Relaxed structures from a DFT study of GeH4 adsorbed on bare Cu(111)

They can include metastable forms and reference structures, such as a clean host or a free molecule. Learned potentials proposed many of the starting structures, and made any amorphous part.

A slab (Cu64GeH4), relaxed in r2SCAN+rVV10 with the first 32 atoms held:
69
Lattice="10.07 0 0 -5.035 8.7209 0 0 0 23" pbc="T T F"
Cu 0 1.454 5
Cu 2.518 1.454 5
Cu 5.035 1.454 5
Cu 7.553 1.454 5
Cu -1.259 3.634 5
Cu 1.259 3.634 5
Cu 3.776 3.634 5
Cu 6.294 3.634 5
Cu -2.518 5.814 5
Cu 0 5.814 5
Cu 2.518 5.814 5
Cu 5.035 5.814 5
Cu -3.776 7.994 5
Cu -1.259 7.994 5
Cu 1.259 7.994 5
Cu 3.776 7.994 5
Cu 1.259 0.727 7.056
Cu 3.776 0.727 7.056
Cu 6.294 0.727 7.056
Cu 8.811 0.727 7.056
Cu 0 2.907 7.056
Cu 2.518 2.907 7.056
Cu 5.035 2.907 7.056
Cu 7.553 2.907 7.056
Cu -1.259 5.087 7.056
Cu 1.259 5.087 7.056
Cu 3.776 5.087 7.056
Cu 6.294 5.087 7.056
Cu -2.518 7.267 7.056
Cu 0 7.267 7.056
Cu 2.518 7.267 7.056
Cu 5.035 7.267 7.056
Cu 2.47 0.013 9.085
Cu 4.992 0.018 9.099
Cu 7.538 0.01 9.104
Cu 10.051 0.022 9.092
Cu 1.234 2.188 9.116
Cu 3.741 2.19 9.098
Cu 6.257 2.196 9.086
Cu 8.782 2.195 9.099
Cu -0.032 4.381 9.099
Cu 2.489 4.375 9.099
Cu 5.001 4.398 9.116
Cu 7.518 4.378 9.092
Cu -1.295 6.569 9.102
Cu 1.23 6.561 9.091
Cu 3.757 6.556 9.12
Cu 6.249 6.566 9.137
Cu -0.061 1.515 11.136
Cu 5.01 1.481 11.119
Cu 7.506 1.484 11.128
Cu 3.718 3.635 11.111
Cu 6.264 3.635 11.119
Cu -1.297 3.662 11.134
Cu 1.215 3.661 11.132
Cu -2.537 5.813 11.108
Cu -0.041 5.843 11.129
Cu 2.448 5.832 11.107
Cu 1.214 8.019 11.116
Cu 2.48 1.482 11.168
Cu 4.993 5.779 11.232
Cu -1.309 8.021 11.16
Cu -3.831 8.056 11.215
Cu 3.746 8.055 11.154
H 2.512 0.051 12.108
H 4.939 5.595 12.954
Ge 4.804 7.23 13.204
H 3.547 7.273 14.081
H -4.079 7.485 14.136

A slab (Cu64GeH4), relaxed in r2SCAN+rVV10 with the first 32 atoms held:
69
Lattice="10.07 0 0 -5.035 8.7209 0 0 0 23" pbc="T T F"
Cu 0 1.454 5
Cu 2.518 1.454 5
Cu 5.035 1.454 5
Cu 7.553 1.454 5
Cu -1.259 3.634 5
Cu 1.259 3.634 5
Cu 3.776 3.634 5
Cu 6.294 3.634 5
Cu -2.518 5.814 5
Cu 0 5.814 5
Cu 2.518 5.814 5
Cu 5.035 5.814 5
Cu -3.776 7.994 5
Cu -1.259 7.994 5
Cu 1.259 7.994 5
Cu 3.776 7.994 5
Cu 1.259 0.727 7.056
Cu 3.776 0.727 7.056
Cu 6.294 0.727 7.056
Cu 8.811 0.727 7.056
Cu 0 2.907 7.056
Cu 2.518 2.907 7.056
Cu 5.035 2.907 7.056
Cu 7.553 2.907 7.056
Cu -1.259 5.087 7.056
Cu 1.259 5.087 7.056
Cu 3.776 5.087 7.056
Cu 6.294 5.087 7.056
Cu -2.518 7.267 7.056
Cu 0 7.267 7.056
Cu 2.518 7.267 7.056
Cu 5.035 7.267 7.056
Cu 2.476 0.011 9.096
Cu 4.995 0.018 9.085
Cu 7.519 0.013 9.094
Cu 10.047 0.01 9.103
Cu 1.231 2.197 9.095
Cu 3.741 2.216 9.102
Cu 6.255 2.198 9.096
Cu 8.777 2.197 9.099
Cu -0.029 4.379 9.098
Cu 2.49 4.39 9.122
Cu 5.01 4.383 9.088
Cu 7.514 4.386 9.112
Cu 1.242 6.55 9.121
Cu 3.744 6.543 9.14
Cu 6.246 6.549 9.08
Cu -1.303 6.563 9.097
Cu -0.039 1.474 11.127
Cu 2.47 1.471 11.114
Cu 4.989 1.473 11.128
Cu 7.513 1.478 11.133
Cu 1.201 3.638 11.109
Cu 6.269 3.623 11.129
Cu -1.3 3.654 11.132
Cu -0.076 5.835 11.114
Cu -1.295 8.035 11.12
Cu 1.198 8.046 11.119
Cu 3.722 8.05 11.11
Cu 3.766 3.644 11.152
Cu -2.563 5.84 11.162
Cu 5.015 5.809 11.201
Cu 2.422 5.878 11.244
Cu -3.82 8.012 11.163
H -3.795 6.583 12.104
H 2.279 5.951 12.963
Ge 3.549 4.905 13.202
H 2.876 3.863 14.104
H 4.447 5.753 14.107

A slab (Cu64GeH4), relaxed in r2SCAN+rVV10 with the first 32 atoms held:
69
Lattice="10.07 0 0 -5.035 8.7209 0 0 0 23" pbc="T T F"
Cu 0 1.454 5
Cu 2.518 1.454 5
Cu 5.035 1.454 5
Cu 7.553 1.454 5
Cu -1.259 3.634 5
Cu 1.259 3.634 5
Cu 3.776 3.634 5
Cu 6.294 3.634 5
Cu -2.518 5.814 5
Cu 0 5.814 5
Cu 2.518 5.814 5
Cu 5.035 5.814 5
Cu -3.776 7.994 5
Cu -1.259 7.994 5
Cu 1.259 7.994 5
Cu 3.776 7.994 5
Cu 1.259 0.727 7.056
Cu 3.776 0.727 7.056
Cu 6.294 0.727 7.056
Cu 8.811 0.727 7.056
Cu 0 2.907 7.056
Cu 2.518 2.907 7.056
Cu 5.035 2.907 7.056
Cu 7.553 2.907 7.056
Cu -1.259 5.087 7.056
Cu 1.259 5.087 7.056
Cu 3.776 5.087 7.056
Cu 6.294 5.087 7.056
Cu -2.518 7.267 7.056
Cu 0 7.267 7.056
Cu 2.518 7.267 7.056
Cu 5.035 7.267 7.056
Cu 2.485 0.024 9.086
Cu 5.019 0.007 9.104
Cu 7.53 0.009 9.12
Cu 10.021 0.01 9.116
Cu 1.233 2.206 9.097
Cu 3.739 2.208 9.1
Cu 6.261 2.195 9.091
Cu 8.784 2.197 9.099
Cu -0.019 4.378 9.116
Cu 2.483 4.395 9.085
Cu 4.993 4.378 9.102
Cu 7.519 4.378 9.099
Cu 1.231 6.546 9.092
Cu -1.286 6.559 9.099
Cu 3.731 6.567 9.137
Cu 6.261 6.561 9.092
Cu -0.03 1.503 11.111
Cu 2.481 1.461 11.119
Cu 4.991 1.48 11.117
Cu 7.502 1.505 11.107
Cu -1.304 3.658 11.132
Cu 6.248 3.655 11.129
Cu -2.561 5.833 11.134
Cu -0.084 5.836 11.136
Cu 5.026 5.831 11.108
Cu -3.792 8.019 11.119
Cu -1.309 8.019 11.128
Cu 1.216 3.652 11.169
Cu 3.728 3.664 11.16
Cu 2.437 5.83 11.214
Cu 1.19 7.99 11.154
Cu 3.786 8.048 11.232
H 2.47 4.341 12.108
H 3.92 8.185 12.952
Ge 2.432 7.492 13.204
H 2.801 6.333 14.133
H 1.776 8.562 14.085

A slab (Cu64GeH4), relaxed in r2SCAN+rVV10 with the first 32 atoms held:
69
Lattice="10.07 0 0 -5.035 8.7209 0 0 0 23" pbc="T T F"
Cu 0 1.454 5
Cu 2.518 1.454 5
Cu 5.035 1.454 5
Cu 7.553 1.454 5
Cu -1.259 3.634 5
Cu 1.259 3.634 5
Cu 3.776 3.634 5
Cu 6.294 3.634 5
Cu -2.518 5.814 5
Cu 0 5.814 5
Cu 2.518 5.814 5
Cu 5.035 5.814 5
Cu -3.776 7.994 5
Cu -1.259 7.994 5
Cu 1.259 7.994 5
Cu 3.776 7.994 5
Cu 1.259 0.727 7.056
Cu 3.776 0.727 7.056
Cu 6.294 0.727 7.056
Cu 8.811 0.727 7.056
Cu 0 2.907 7.056
Cu 2.518 2.907 7.056
Cu 5.035 2.907 7.056
Cu 7.553 2.907 7.056
Cu -1.259 5.087 7.056
Cu 1.259 5.087 7.056
Cu 3.776 5.087 7.056
Cu 6.294 5.087 7.056
Cu -2.518 7.267 7.056
Cu 0 7.267 7.056
Cu 2.518 7.267 7.056
Cu 5.035 7.267 7.056
Cu 2.492 0.015 9.1
Cu 5.01 0.003 9.141
Cu 7.51 0.009 9.119
Cu 10.024 0.011 9.106
Cu 1.224 2.199 9.085
Cu 3.739 2.199 9.091
Cu 6.258 2.194 9.09
Cu 8.779 2.2 9.089
Cu -0.034 4.387 9.105
Cu 2.483 4.396 9.113
Cu 4.998 4.377 9.101
Cu 7.521 4.388 9.113
Cu -1.289 6.561 9.068
Cu 1.221 6.571 9.137
Cu 3.748 6.555 9.071
Cu 6.269 6.556 9.114
Cu -0.043 1.478 11.121
Cu 2.466 1.481 11.123
Cu 4.975 1.505 11.12
Cu 7.516 1.505 11.106
Cu -1.3 3.635 11.129
Cu 1.213 3.652 11.12
Cu 3.732 3.652 11.132
Cu 6.25 3.656 11.129
Cu -0.069 5.823 11.147
Cu 5.009 5.823 11.129
Cu -3.833 8.03 11.126
Cu 3.758 7.991 11.142
Cu -2.56 5.831 11.181
Cu 2.505 5.828 11.158
Cu -1.334 8.009 11.167
Cu 1.19 8.072 11.244
H -1.314 6.556 12.108
H 1.134 8.182 12.993
Ge 2.437 7.19 13.187
H 3.367 8.085 14.014
H 1.866 6.139 14.143

A slab (Cu64GeH4), relaxed in r2SCAN+rVV10 with the first 32 atoms held:
69
Lattice="10.07 0 0 -5.035 8.7209 0 0 0 23" pbc="T T F"
Cu 0 1.454 5
Cu 2.518 1.454 5
Cu 5.035 1.454 5
Cu 7.553 1.454 5
Cu -1.259 3.634 5
Cu 1.259 3.634 5
Cu 3.776 3.634 5
Cu 6.294 3.634 5
Cu -2.518 5.814 5
Cu 0 5.814 5
Cu 2.518 5.814 5
Cu 5.035 5.814 5
Cu -3.776 7.994 5
Cu -1.259 7.994 5
Cu 1.259 7.994 5
Cu 3.776 7.994 5
Cu 1.259 0.727 7.056
Cu 3.776 0.727 7.056
Cu 6.294 0.727 7.056
Cu 8.811 0.727 7.056
Cu 0 2.907 7.056
Cu 2.518 2.907 7.056
Cu 5.035 2.907 7.056
Cu 7.553 2.907 7.056
Cu -1.259 5.087 7.056
Cu 1.259 5.087 7.056
Cu 3.776 5.087 7.056
Cu 6.294 5.087 7.056
Cu -2.518 7.267 7.056
Cu 0 7.267 7.056
Cu 2.518 7.267 7.056
Cu 5.035 7.267 7.056
Cu 2.484 0.014 9.094
Cu 5.012 0.011 9.103
Cu 7.511 0.012 9.096
Cu 10.029 0.019 9.085
Cu 1.22 2.198 9.096
Cu 3.742 2.197 9.099
Cu 6.266 2.197 9.095
Cu 8.776 2.217 9.103
Cu -0.025 4.384 9.088
Cu 2.479 4.387 9.112
Cu 5.006 4.379 9.098
Cu 7.525 4.39 9.122
Cu -1.29 6.543 9.139
Cu 1.211 6.55 9.08
Cu 3.732 6.564 9.097
Cu 6.277 6.55 9.121
Cu -0.046 1.474 11.128
Cu 2.478 1.479 11.133
Cu 4.996 1.474 11.127
Cu 7.506 1.471 11.114
Cu 1.234 3.623 11.128
Cu 6.236 3.638 11.109
Cu 3.735 3.654 11.132
Cu 4.959 5.835 11.114
Cu -3.837 8.046 11.119
Cu 3.74 8.035 11.12
Cu -1.313 8.051 11.11
Cu -1.27 3.645 11.153
Cu -0.02 5.81 11.2
Cu 2.471 5.84 11.163
Cu -2.612 5.878 11.243
Cu 1.214 8.012 11.163
H 1.24 6.584 12.104
H -2.755 5.958 12.961
Ge -1.49 4.906 13.205
H -2.17 3.871 14.109
H -0.591 5.754 14.108

A slab (Cu64GeH4), relaxed in r2SCAN+rVV10 with the first 32 atoms held:
69
Lattice="10.07 0 0 -5.035 8.7209 0 0 0 23" pbc="T T F"
Cu 0 1.454 5
Cu 2.518 1.454 5
Cu 5.035 1.454 5
Cu 7.553 1.454 5
Cu -1.259 3.634 5
Cu 1.259 3.634 5
Cu 3.776 3.634 5
Cu 6.294 3.634 5
Cu -2.518 5.814 5
Cu 0 5.814 5
Cu 2.518 5.814 5
Cu 5.035 5.814 5
Cu -3.776 7.994 5
Cu -1.259 7.994 5
Cu 1.259 7.994 5
Cu 3.776 7.994 5
Cu 1.259 0.727 7.056
Cu 3.776 0.727 7.056
Cu 6.294 0.727 7.056
Cu 8.811 0.727 7.056
Cu 0 2.907 7.056
Cu 2.518 2.907 7.056
Cu 5.035 2.907 7.056
Cu 7.553 2.907 7.056
Cu -1.259 5.087 7.056
Cu 1.259 5.087 7.056
Cu 3.776 5.087 7.056
Cu 6.294 5.087 7.056
Cu -2.518 7.267 7.056
Cu 0 7.267 7.056
Cu 2.518 7.267 7.056
Cu 5.035 7.267 7.056
Cu 2.478 0.022 9.092
Cu 4.997 0.021 9.097
Cu 7.518 0.023 9.093
Cu 10.032 0.023 9.092
Cu 1.22 2.201 9.092
Cu 3.739 2.201 9.096
Cu 6.256 2.202 9.098
Cu 8.774 2.2 9.093
Cu -0.039 4.391 9.113
Cu 2.48 4.381 9.094
Cu 4.998 4.382 9.097
Cu 7.516 4.381 9.095
Cu -1.288 6.558 9.115
Cu 1.212 6.559 9.114
Cu 3.741 6.564 9.091
Cu 6.255 6.564 9.09
Cu -0.047 1.48 11.126
Cu 2.468 1.483 11.128
Cu 4.986 1.487 11.128
Cu 7.505 1.482 11.13
Cu 1.22 3.649 11.118
Cu -1.316 3.65 11.118
Cu 3.732 3.659 11.128
Cu 6.242 3.66 11.13
Cu -2.586 5.837 11.111
Cu 2.49 5.838 11.109
Cu 4.987 5.843 11.129
Cu -3.828 8.023 11.122
Cu -1.316 8.04 11.117
Cu 1.22 8.039 11.116
Cu 3.732 8.023 11.123
Cu -0.047 5.834 11.201
H -0.043 5.573 12.959
H -1.32 7.575 13.847
H 1.194 7.583 13.88
Ge -0.062 6.737 14.032
H -0.079 6.008 15.375

A slab (Cu64GeH4), relaxed in r2SCAN+rVV10 with the first 32 atoms held:
69
Lattice="10.07 0 0 -5.035 8.7209 0 0 0 23" pbc="T T F"
Cu 0 1.454 5
Cu 2.518 1.454 5
Cu 5.035 1.454 5
Cu 7.553 1.454 5
Cu -1.259 3.634 5
Cu 1.259 3.634 5
Cu 3.776 3.634 5
Cu 6.294 3.634 5
Cu -2.518 5.814 5
Cu 0 5.814 5
Cu 2.518 5.814 5
Cu 5.035 5.814 5
Cu -3.776 7.994 5
Cu -1.259 7.994 5
Cu 1.259 7.994 5
Cu 3.776 7.994 5
Cu 1.259 0.727 7.056
Cu 3.776 0.727 7.056
Cu 6.294 0.727 7.056
Cu 8.811 0.727 7.056
Cu 0 2.907 7.056
Cu 2.518 2.907 7.056
Cu 5.035 2.907 7.056
Cu 7.553 2.907 7.056
Cu -1.259 5.087 7.056
Cu 1.259 5.087 7.056
Cu 3.776 5.087 7.056
Cu 6.294 5.087 7.056
Cu -2.518 7.267 7.056
Cu 0 7.267 7.056
Cu 2.518 7.267 7.056
Cu 5.035 7.267 7.056
Cu 2.489 0.021 9.091
Cu 5.016 0.015 9.12
Cu 7.508 0.026 9.137
Cu 10.034 0.028 9.102
Cu 1.216 2.198 9.099
Cu 3.762 2.191 9.104
Cu 6.275 2.202 9.092
Cu 8.764 2.193 9.084
Cu -0.036 4.37 9.098
Cu 2.481 4.376 9.086
Cu 5.006 4.375 9.099
Cu 7.528 4.368 9.116
Cu -1.287 6.556 9.099
Cu 1.225 6.578 9.116
Cu 3.742 6.559 9.092
Cu 6.262 6.561 9.099
Cu 2.472 1.478 11.117
Cu 1.234 3.662 11.119
Cu 3.729 3.664 11.128
Cu 6.232 3.695 11.136
Cu -2.561 5.841 11.132
Cu -0.059 5.815 11.111
Cu 2.488 5.816 11.119
Cu 4.997 5.842 11.134
Cu -3.818 8.023 11.129
Cu -1.328 8.012 11.107
Cu 3.757 7.993 11.108
Cu -0.05 1.48 11.16
Cu 5.004 1.515 11.155
Cu 7.498 1.515 11.213
Cu -1.297 3.662 11.169
Cu 1.217 7.96 11.232
H -1.266 2.23 12.108
H 1.171 7.775 12.953
Ge 6.045 0.687 13.206
H 4.793 0.707 14.09
H 7.234 0.96 14.13

A slab (Cu64GeH4), relaxed in rev-vdW-DF2 with the first 32 atoms held:
69
Lattice="10.204 0 0 -5.102 8.8369 0 0 0 23.3059" pbc="T T F"
Cu 0 1.473 5.066
Cu 2.551 1.473 5.066
Cu 5.102 1.473 5.066
Cu 7.653 1.473 5.066
Cu -1.276 3.682 5.066
Cu 1.276 3.682 5.066
Cu 3.826 3.682 5.066
Cu 6.378 3.682 5.066
Cu -2.551 5.891 5.066
Cu 0 5.891 5.066
Cu 2.551 5.891 5.066
Cu 5.102 5.891 5.066
Cu -3.826 8.1 5.066
Cu -1.276 8.1 5.066
Cu 1.276 8.1 5.066
Cu 3.826 8.1 5.066
Cu 1.276 0.737 7.15
Cu 3.826 0.737 7.15
Cu 6.378 0.737 7.15
Cu 8.928 0.737 7.15
Cu 0 2.946 7.15
Cu 2.551 2.946 7.15
Cu 5.102 2.946 7.15
Cu 7.653 2.946 7.15
Cu -1.276 5.155 7.15
Cu 1.276 5.155 7.15
Cu 3.826 5.155 7.15
Cu 6.378 5.155 7.15
Cu -2.551 7.364 7.15
Cu 0 7.364 7.15
Cu 2.552 7.364 7.15
Cu 5.102 7.364 7.15
Cu 2.514 0.02 9.21
Cu 5.068 0.02 9.212
Cu 7.621 0.021 9.211
Cu 10.169 0.021 9.213
Cu 1.241 2.227 9.211
Cu 3.792 2.229 9.215
Cu 6.343 2.229 9.217
Cu 8.895 2.227 9.212
Cu -0.035 4.446 9.23
Cu 2.517 4.437 9.213
Cu 5.068 4.439 9.215
Cu 7.619 4.438 9.214
Cu -1.302 6.643 9.231
Cu 1.233 6.643 9.23
Cu 3.794 6.649 9.21
Cu 6.342 6.649 9.21
Cu -0.041 1.495 11.275
Cu 2.508 1.497 11.277
Cu 5.059 1.5 11.278
Cu 7.611 1.497 11.279
Cu -1.326 3.696 11.265
Cu 1.243 3.694 11.265
Cu 3.787 3.704 11.277
Cu 6.333 3.705 11.278
Cu -2.609 5.913 11.261
Cu -0.041 5.91 11.343
Cu 2.526 5.914 11.259
Cu 5.06 5.917 11.277
Cu -3.87 8.126 11.272
Cu -1.323 8.14 11.26
Cu 1.239 8.139 11.261
Cu 3.786 8.125 11.274
H -0.022 5.647 13.161
Ge -0.059 6.608 14.425
H -1.373 7.399 14.393
H 1.156 7.542 14.358
H 0.011 5.687 15.658

A slab (Cu64GeH4), relaxed in vdW-DF2 with the first 32 atoms held:
69
Lattice="10.6168 0 0 -5.3084 9.1944 0 0 0 24.2489" pbc="T T F"
Cu 0 1.533 5.271
Cu 2.655 1.533 5.271
Cu 5.308 1.533 5.271
Cu 7.963 1.533 5.271
Cu -1.327 3.831 5.271
Cu 1.327 3.831 5.271
Cu 3.981 3.831 5.271
Cu 6.636 3.831 5.271
Cu -2.655 6.13 5.271
Cu 0 6.13 5.271
Cu 2.655 6.13 5.271
Cu 5.308 6.13 5.271
Cu -3.981 8.428 5.271
Cu -1.327 8.428 5.271
Cu 1.327 8.428 5.271
Cu 3.981 8.428 5.271
Cu 1.327 0.766 7.439
Cu 3.981 0.766 7.439
Cu 6.636 0.766 7.439
Cu 9.289 0.766 7.439
Cu 0 3.065 7.439
Cu 2.655 3.065 7.439
Cu 5.308 3.065 7.439
Cu 7.963 3.065 7.439
Cu -1.327 5.363 7.439
Cu 1.327 5.363 7.439
Cu 3.981 5.363 7.439
Cu 6.636 5.363 7.439
Cu -2.655 7.662 7.439
Cu 0 7.662 7.439
Cu 2.655 7.662 7.439
Cu 5.308 7.662 7.439
Cu 2.63 0.014 9.587
Cu 5.286 0.014 9.587
Cu 7.941 0.014 9.587
Cu 10.594 0.014 9.587
Cu 1.304 2.312 9.588
Cu 3.958 2.312 9.587
Cu 6.613 2.313 9.588
Cu 9.267 2.312 9.588
Cu -0.023 4.609 9.587
Cu 2.632 4.61 9.588
Cu 5.285 4.611 9.589
Cu 7.94 4.61 9.588
Cu -1.35 6.909 9.588
Cu 1.304 6.909 9.588
Cu 3.959 6.909 9.588
Cu 6.612 6.909 9.588
Cu -0.023 1.546 11.743
Cu 2.631 1.547 11.742
Cu 5.286 1.548 11.738
Cu 7.94 1.547 11.742
Cu -1.35 3.844 11.742
Cu 1.305 3.844 11.742
Cu 3.958 3.845 11.743
Cu 6.613 3.845 11.743
Cu -2.678 6.142 11.739
Cu -0.023 6.14 11.737
Cu 2.633 6.142 11.739
Cu 5.286 6.143 11.743
Cu -4.005 8.442 11.742
Cu -1.353 8.444 11.736
Cu 1.307 8.443 11.736
Cu 3.96 8.442 11.742
H -1.277 8.458 14.945
H 1.231 8.458 14.945
H -0.024 6.286 14.979
Ge -0.023 7.742 15.483
H -0.023 7.765 17.023

A slab (Cu64GeH4), relaxed in RPBE with the first 32 atoms held:
69
Lattice="10.3882 0 0 -5.1941 8.9965 0 0 0 23.7268" pbc="T T F"
Cu 0 1.5 5.158
Cu 2.598 1.5 5.158
Cu 5.194 1.5 5.158
Cu 7.792 1.5 5.158
Cu -1.299 3.749 5.158
Cu 1.299 3.749 5.158
Cu 3.895 3.749 5.158
Cu 6.493 3.749 5.158
Cu -2.598 5.998 5.158
Cu 0 5.998 5.158
Cu 2.598 5.998 5.158
Cu 5.194 5.998 5.158
Cu -3.895 8.247 5.158
Cu -1.299 8.247 5.158
Cu 1.299 8.247 5.158
Cu 3.895 8.247 5.158
Cu 1.299 0.75 7.279
Cu 3.895 0.75 7.279
Cu 6.493 0.75 7.279
Cu 9.089 0.75 7.279
Cu 0 2.999 7.279
Cu 2.598 2.999 7.279
Cu 5.194 2.999 7.279
Cu 7.792 2.999 7.279
Cu -1.299 5.248 7.279
Cu 1.299 5.248 7.279
Cu 3.895 5.248 7.279
Cu 6.493 5.248 7.279
Cu -2.598 7.497 7.279
Cu 0 7.497 7.279
Cu 2.598 7.497 7.279
Cu 5.194 7.497 7.279
Cu 2.563 0.02 9.38
Cu 5.16 0.02 9.38
Cu 7.757 0.02 9.38
Cu 10.354 0.02 9.38
Cu 1.264 2.269 9.38
Cu 3.861 2.269 9.38
Cu 6.458 2.269 9.38
Cu 9.055 2.269 9.38
Cu -0.035 4.518 9.38
Cu 2.563 4.518 9.38
Cu 5.16 4.518 9.38
Cu 7.757 4.518 9.38
Cu -1.333 6.767 9.38
Cu 1.264 6.767 9.38
Cu 3.861 6.767 9.38
Cu 6.458 6.767 9.38
Cu -0.042 1.523 11.472
Cu 2.555 1.523 11.472
Cu 5.152 1.523 11.472
Cu 7.749 1.523 11.472
Cu -1.34 3.772 11.471
Cu 1.257 3.772 11.471
Cu 3.854 3.772 11.472
Cu 6.451 3.772 11.472
Cu -2.639 6.021 11.472
Cu -0.042 6.021 11.472
Cu 2.555 6.021 11.472
Cu 5.152 6.021 11.472
Cu -3.937 8.271 11.472
Cu -1.34 8.271 11.472
Cu 1.257 8.271 11.472
Cu 3.854 8.271 11.472
H 0.124 5.915 15.682
Ge 0.143 6.058 17.215
H 1.415 6.81 17.646
H -1.097 6.846 17.673
H 0.131 4.661 17.862

A slab (Cu64GeH4), relaxed in rev-vdW-DF2 with the first 32 atoms held:
69
Lattice="10.204 0 0 -5.102 8.8369 0 0 0 23.3059" pbc="T T F"
Cu 0 1.473 5.066
Cu 2.551 1.473 5.066
Cu 5.102 1.473 5.066
Cu 7.653 1.473 5.066
Cu -1.276 3.682 5.066
Cu 1.276 3.682 5.066
Cu 3.826 3.682 5.066
Cu 6.378 3.682 5.066
Cu -2.551 5.891 5.066
Cu 0 5.891 5.066
Cu 2.551 5.891 5.066
Cu 5.102 5.891 5.066
Cu -3.826 8.1 5.066
Cu -1.276 8.1 5.066
Cu 1.276 8.1 5.066
Cu 3.826 8.1 5.066
Cu 1.276 0.737 7.15
Cu 3.826 0.737 7.15
Cu 6.378 0.737 7.15
Cu 8.928 0.737 7.15
Cu 0 2.946 7.15
Cu 2.551 2.946 7.15
Cu 5.102 2.946 7.15
Cu 7.653 2.946 7.15
Cu -1.276 5.155 7.15
Cu 1.276 5.155 7.15
Cu 3.826 5.155 7.15
Cu 6.378 5.155 7.15
Cu -2.551 7.364 7.15
Cu 0 7.364 7.15
Cu 2.552 7.364 7.15
Cu 5.102 7.364 7.15
Cu 2.527 0.013 9.219
Cu 7.611 0.007 9.238
Cu 10.158 0.009 9.223
Cu 1.242 2.226 9.204
Cu 3.791 2.226 9.208
Cu 6.343 2.223 9.207
Cu 8.899 2.228 9.206
Cu -0.033 4.443 9.223
Cu 5.066 4.433 9.219
Cu 7.624 4.445 9.232
Cu 2.518 4.455 9.233
Cu -1.304 6.647 9.185
Cu 3.798 6.641 9.19
Cu 6.356 6.643 9.232
Cu 5.079 0 9.261
Cu 1.24 6.658 9.257
Cu -0.041 1.494 11.269
Cu 2.503 1.497 11.271
Cu 5.045 1.523 11.267
Cu 7.618 1.522 11.25
Cu -1.313 3.68 11.277
Cu 1.233 3.699 11.267
Cu 3.785 3.698 11.281
Cu 6.337 3.703 11.277
Cu -2.594 5.905 11.331
Cu -0.065 5.897 11.289
Cu 2.542 5.902 11.305
Cu 5.082 5.897 11.274
Cu -3.883 8.135 11.274
Cu -1.349 8.117 11.315
Cu 3.81 8.095 11.285
Cu 1.207 8.18 11.394
H -1.324 6.641 12.246
H 1.168 8.27 13.171
Ge 2.476 7.266 13.361
H 3.416 8.161 14.205
H 1.894 6.201 14.322

A slab (Cu64GeH4), relaxed in vdW-DF2 with the first 32 atoms held:
69
Lattice="10.6168 0 0 -5.3084 9.1944 0 0 0 24.2489" pbc="T T F"
Cu 0 1.533 5.271
Cu 2.655 1.533 5.271
Cu 5.308 1.533 5.271
Cu 7.963 1.533 5.271
Cu -1.327 3.831 5.271
Cu 1.327 3.831 5.271
Cu 3.981 3.831 5.271
Cu 6.636 3.831 5.271
Cu -2.655 6.13 5.271
Cu 0 6.13 5.271
Cu 2.655 6.13 5.271
Cu 5.308 6.13 5.271
Cu -3.981 8.428 5.271
Cu -1.327 8.428 5.271
Cu 1.327 8.428 5.271
Cu 3.981 8.428 5.271
Cu 1.327 0.766 7.439
Cu 3.981 0.766 7.439
Cu 6.636 0.766 7.439
Cu 9.289 0.766 7.439
Cu 0 3.065 7.439
Cu 2.655 3.065 7.439
Cu 5.308 3.065 7.439
Cu 7.963 3.065 7.439
Cu -1.327 5.363 7.439
Cu 1.327 5.363 7.439
Cu 3.981 5.363 7.439
Cu 6.636 5.363 7.439
Cu -2.655 7.662 7.439
Cu 0 7.662 7.439
Cu 2.655 7.662 7.439
Cu 5.308 7.662 7.439
Cu -1.344 6.911 9.543
Cu 2.648 0.005 9.592
Cu 10.591 0.01 9.563
Cu 1.303 2.312 9.572
Cu 3.956 2.312 9.572
Cu 6.609 2.311 9.573
Cu 9.267 2.311 9.565
Cu -0.022 4.619 9.594
Cu 2.626 4.638 9.614
Cu 5.278 4.605 9.583
Cu 7.942 4.625 9.605
Cu 1.297 6.922 9.649
Cu 3.938 6.899 9.588
Cu 6.629 6.904 9.598
Cu 2.606 9.193 9.611
Cu -0.012 9.181 9.653
Cu -0.026 1.547 11.732
Cu 2.625 1.546 11.729
Cu 5.263 1.579 11.725
Cu 7.94 1.585 11.709
Cu -1.36 3.803 11.727
Cu 1.29 3.818 11.721
Cu 3.955 3.835 11.74
Cu 6.603 3.851 11.735
Cu -0.079 6.1 11.738
Cu 5.301 6.134 11.712
Cu -4.038 8.464 11.729
Cu 4 8.457 11.684
Cu -2.706 6.136 11.81
Cu 2.632 6.108 11.834
Cu -1.395 8.452 11.788
Cu 1.309 8.534 11.884
H -1.37 6.91 12.652
H 1.318 8.509 13.741
Ge 2.123 7.098 14.023
H 3.291 7.609 14.912
H 1.11 6.378 14.956
